Relaxed structures from a DFT study of these cases:
- the N-O pair (interstitial N and interstitial O) in CuAl2 (I4/mcm); θ phase structure, 96-site supercell
- interstitial N in CuAl2 (I4/mcm); θ phase structure, 96-site supercell
- interstitial O in CuAl2 (I4/mcm); θ phase structure, 96-site supercell

They can include metastable forms, forms that only their symmetry keeps from distorting, and reference structures, such as a clean host or a free molecule. Many lattices were held, and may come from another functional. Learned potentials proposed many of the starting structures, and made any amorphous part.

A supercell with interstitial N and interstitial O (64 Al, 32 Cu, 1 N and 1 O atoms), relaxed in r2SCAN:
98
Lattice="0 -11.9845 0 11.9845 0 0 -5.9923 -5.9923 9.5887" pbc="T T T"
Al 3.947 -11.034 0.009
Al 0.953 -9.941 0.023
Al 6.956 -9.947 0.003
Al 5.033 -8.025 0.003
Al 0.959 -3.96 0.003
Al 5.039 -2.043 0.023
Al 11.021 -2.037 0.003
Al 2.045 -0.951 0.009
Cu -0.003 -11.983 1.196
Cu 5.995 -11.986 1.196
Cu 2.995 -8.985 1.196
Cu 8.978 -8.972 1.209
Cu -0.017 -5.982 1.209
Cu 6.009 -6.002 1.209
Cu 2.997 -2.999 1.196
Cu 8.998 -3.013 1.209
Al 3.951 -12.939 2.383
Al 9.944 -12.924 2.398
Al 2.041 -11.03 2.383
Al 8.033 -11.045 2.398
Al -0.951 -9.959 2.395
Al 4.999 -9.982 2.407
Al 6.866 -8.115 2.373
Al 0.97 -8.037 2.395
Al 10.097 -7.101 2.417
Al 3.936 -6.948 2.398
Al 2.057 -5.037 2.398
Al 7.88 -4.883 2.417
Al -0.873 -3.869 2.373
Al 5.022 -3.948 2.395
Al 0.994 -2.002 2.407
Al 6.944 -2.026 2.395
O 8.988 -5.992 3.404
Cu 0.013 -11.99 3.592
Cu 5.98 -11.98 3.592
Cu 3.001 -9.001 3.592
Cu 8.986 -9.041 3.609
Cu 0.052 -5.99 3.609
Cu 5.94 -5.994 3.609
Cu 2.991 -2.984 3.592
Cu 8.99 -2.944 3.609
Al -0.945 -14.018 4.798
Al 4.969 -13.958 4.793
Al 2.046 -12.935 4.796
Al 8.017 -12.9 4.787
Al -2.025 -11.069 4.787
Al 3.947 -11.034 4.796
Al 1.023 -10.011 4.793
Al 6.937 -9.951 4.798
Al -0.826 -8.163 4.78
Al 5.029 -8.043 4.798
Al 2.08 -6.964 4.787
Al 7.993 -6.988 4.767
Al -2 -4.996 4.767
Al 3.912 -5.021 4.787
Al 0.963 -3.941 4.798
Al 6.818 -3.822 4.78
Cu 2.995 -14.971 5.997
Cu -2.993 -14.907 5.986
Cu 0.009 -11.986 5.997
Cu 5.983 -11.983 5.997
Cu -2.999 -9.062 5.986
Cu 2.998 -8.998 5.997
Cu 0.074 -5.99 5.986
Cu 5.918 -5.995 5.986
N -2.996 -5.992 6.056
Al 5.031 -15.933 7.189
Al -0.865 -15.845 7.231
Al 1.004 -13.976 7.191
Al 6.945 -14.019 7.189
Al -2.034 -12.915 7.202
Al 3.95 -12.939 7.208
Al -3.959 -11.054 7.202
Al 2.042 -11.03 7.208
Al 4.988 -9.993 7.191
Al -0.953 -9.95 7.189
Al 6.857 -8.124 7.231
Al 0.961 -8.036 7.189
Al -1.935 -7.053 7.175
Al 3.927 -6.955 7.202
Al 2.065 -5.03 7.202
Al -4.057 -4.932 7.175
Cu -2.982 -14.998 8.378
Cu 3.003 -14.982 8.395
Cu -0.001 -11.977 8.395
Cu 5.994 -11.992 8.395
Cu -3.01 -8.971 8.378
Cu 2.989 -8.987 8.395
Cu -0.018 -5.979 8.378
Cu 6.01 -6.006 8.378
Al 3.946 -17.029 9.587
Al 5.049 -14.038 9.554
Al -3.944 -12.934 9.587
Al 2.043 -12.938 9.576
Al -2.048 -11.035 9.587
Al 3.949 -11.031 9.576
Al 0.943 -9.931 9.554
Al 2.046 -6.94 9.587

A supercell with interstitial N and interstitial O (64 Al, 32 Cu, 1 N and 1 O atoms), relaxed in r2SCAN:
98
Lattice="0 -11.9845 0 11.9845 0 0 -5.9923 -5.9923 9.5887" pbc="T T T"
Al 3.955 -11.029 0.003
Al 9.961 -11.024 0.009
Al 0.94 -9.929 0.042
Al 6.946 -9.943 0.001
Al 5.038 -8.029 0.008
Al 11.028 -8.032 0.02
Al 2.035 -6.965 0.009
Al 8.026 -6.953 0.024
Al 3.926 -5.061 0.016
Al 9.949 -5.03 0.024
Al 0.954 -3.95 0.001
Al 6.958 -3.962 0.006
Al 5.068 -2.072 0.02
Al 11.025 -2.042 0.008
Al 2.041 -0.959 0.003
Al 8.057 -0.929 0.016
Cu 0.005 -11.979 1.205
Cu 5.996 -11.984 1.178
Cu 2.991 -8.993 1.205
Cu 8.99 -8.987 1.217
Cu -0.001 -5.993 1.217
Cu 5.987 -5.99 1.194
Cu 2.995 -3 1.178
Cu 8.986 -2.991 1.194
Al 3.96 -12.948 2.37
Al 9.941 -12.943 2.398
Al 2.062 -11.05 2.362
Al 8.039 -11.027 2.399
Al -0.959 -9.943 2.402
Al 5.026 -9.945 2.396
Al 0.955 -8.029 2.402
Al 6.927 -8.047 2.377
Al 3.954 -6.945 2.398
Al 9.902 -6.906 2.362
Al 2.038 -5.043 2.399
Al 8.013 -5.017 2.384
Al 5.03 -3.954 2.365
Al -0.941 -3.93 2.377
Al 0.957 -2.03 2.396
Al 6.95 -2.034 2.365
Cu -0.003 -11.962 3.605
Cu 5.98 -11.975 3.572
Cu 2.974 -8.985 3.605
Cu 9.009 -8.957 3.613
Cu -0.031 -6.012 3.613
Cu 6.013 -5.981 3.597
Cu 2.986 -2.984 3.572
Cu 8.977 -3.017 3.597
Al 6.843 -3.847 4.712
Al -0.954 -14.046 4.78
Al 4.985 -13.973 4.77
Al 2.057 -12.953 4.785
Al 7.971 -12.952 4.762
Al -2.119 -11.125 4.75
Al 3.964 -11.045 4.785
Al 6.933 -9.964 4.788
Al -0.971 -8.018 4.78
Al 5.058 -8.035 4.78
Al 7.908 -7.045 4.845
Al 2.137 -6.869 4.75
Al 3.963 -4.975 4.762
Al -1.943 -4.912 4.845
Al 0.976 -3.936 4.788
Al 1.158 -10.147 4.864
Cu 3.011 -14.974 5.992
Cu -3.004 -14.869 5.992
Cu 0.011 -12.081 5.996
Cu 5.986 -12 5.992
Cu -3.051 -9.061 5.99
O 0.061 -9.049 5.995
Cu 3.093 -9 5.996
Cu 5.88 -5.985 5.992
N -3.067 -5.922 5.985
Cu 0.072 -5.937 5.99
Al -1.088 -10.097 7.123
Al 1.109 -7.901 7.123
Al -4.12 -4.868 7.146
Al 5.033 -15.927 7.202
Al -0.867 -15.841 7.244
Al 1.023 -14.005 7.217
Al 6.939 -14.021 7.202
Al 4.001 -12.989 7.21
Al -2.04 -12.922 7.217
Al -3.975 -11.053 7.204
Al 5.017 -10.012 7.217
Al 6.853 -8.122 7.244
Al -2.054 -6.934 7.208
Al 3.933 -6.949 7.217
Al 2.064 -5.014 7.204
Al 2.144 -11.133 7.258
Cu -2.989 -15 8.387
Cu 3.01 -14.987 8.412
Cu 0.01 -11.955 8.386
Cu 5.999 -11.999 8.412
Cu -2.97 -8.966 8.369
Cu 2.967 -8.998 8.386
Cu -0.023 -6.019 8.369
Cu 6.012 -6 8.387

A supercell with interstitial N and interstitial O (64 Al, 32 Cu, 1 N and 1 O atoms), relaxed in r2SCAN:
98
Lattice="0 -11.9845 0 11.9845 0 0 -5.9923 -5.9923 9.5887" pbc="T T T"
Al 0.936 -9.934 0.027
Al 11.027 -8.03 0.002
Al 8.013 -6.967 0.005
Al 0.954 -3.954 0.002
Al 6.95 -3.954 0.002
Al 5.047 -2.06 0.027
Al 11.026 -2.043 0.002
Cu -0.01 -12.012 1.204
Cu 5.986 -11.98 1.183
Cu 3.001 -8.995 1.183
Cu 8.986 -8.986 1.193
Cu 0.006 -5.971 1.22
Cu 5.994 -5.995 1.193
Cu 2.968 -3.006 1.204
Cu 9.009 -2.99 1.22
Al 3.966 -12.938 2.382
Al 9.853 -12.853 2.366
Al 2.043 -11.015 2.382
Al 7.988 -10.979 2.398
Al -0.966 -9.929 2.376
Al 5.046 -9.935 2.381
Al 0.969 -8.056 2.386
Al 6.931 -8.05 2.368
Al 4.002 -6.993 2.398
Al 9.933 -6.96 2.387
Al 2.127 -5.127 2.366
Al 8.021 -5.048 2.387
Al -1.073 -4.069 2.439
Al 5.051 -3.962 2.376
Al 6.925 -2.027 2.386
Al 1.099 -1.897 2.461
Cu 5.987 -11.961 3.588
Cu 0.003 -11.915 3.588
Cu 3.019 -8.994 3.588
Cu 8.985 -8.961 3.606
Cu -0.02 -6.073 3.608
Cu 6.02 -5.996 3.606
O 0.005 -2.991 3.599
Cu 3.065 -2.993 3.588
Cu 8.908 -3.016 3.608
Al -1.088 -13.877 4.73
Al 1.103 -4.085 4.73
Al 5.003 -13.952 4.803
Al 8.007 -12.911 4.78
Al 2.134 -12.847 4.817
Al -2.038 -11.041 4.774
Al 3.994 -10.987 4.791
Al 1.029 -9.978 4.803
Al 6.935 -9.943 4.815
Al -0.869 -8.149 4.755
Al 5.038 -8.045 4.815
Al 2.07 -6.974 4.78
Al 3.94 -5.034 4.774
Al 6.832 -3.865 4.755
Al 7.891 -7.09 4.856
Al -2.004 -5 4.852
Cu 2.974 -14.966 5.981
Cu -2.968 -14.895 5.986
Cu 0.015 -12.007 5.981
Cu 5.991 -11.975 6.007
Cu -2.992 -9.088 6
Cu 3.005 -8.989 6.007
N -3.034 -6.031 6.01
Cu 0.086 -5.965 5.986
Cu 5.893 -5.988 6
Al 5.03 -15.927 7.186
Al -0.864 -15.845 7.225
Al 1.004 -13.977 7.195
Al 6.943 -14.017 7.184
Al -2.051 -12.895 7.226
Al 3.945 -12.931 7.209
Al -3.974 -11.043 7.22
Al 2.05 -11.036 7.209
Al -0.946 -9.95 7.186
Al 4.982 -9.998 7.225
Al 0.964 -8.037 7.184
Al -1.935 -7.059 7.152
Al 3.938 -6.97 7.22
Al 2.086 -5.047 7.226
Al -4.063 -4.931 7.152
Al 6.856 -8.125 7.265
Cu -2.991 -15.004 8.37
Cu 3.004 -14.979 8.385
Cu 0.001 -11.977 8.385
Cu 5.986 -11.994 8.415
Cu -3.004 -8.966 8.389
Cu 2.987 -8.995 8.415
Cu -0.023 -5.987 8.37
Cu 6.015 -6 8.389
Al -2.038 -17.019 9.581
Al 3.955 -17.029 9.577
Al 0.963 -15.94 9.569
Al -0.959 -14.018 9.569
Al -3.946 -12.948 9.582
Al 3.922 -11.059 9.586
Al -2.048 -11.026 9.577
Al -3.934 -6.93 9.584
Al 2.033 -6.942 9.582
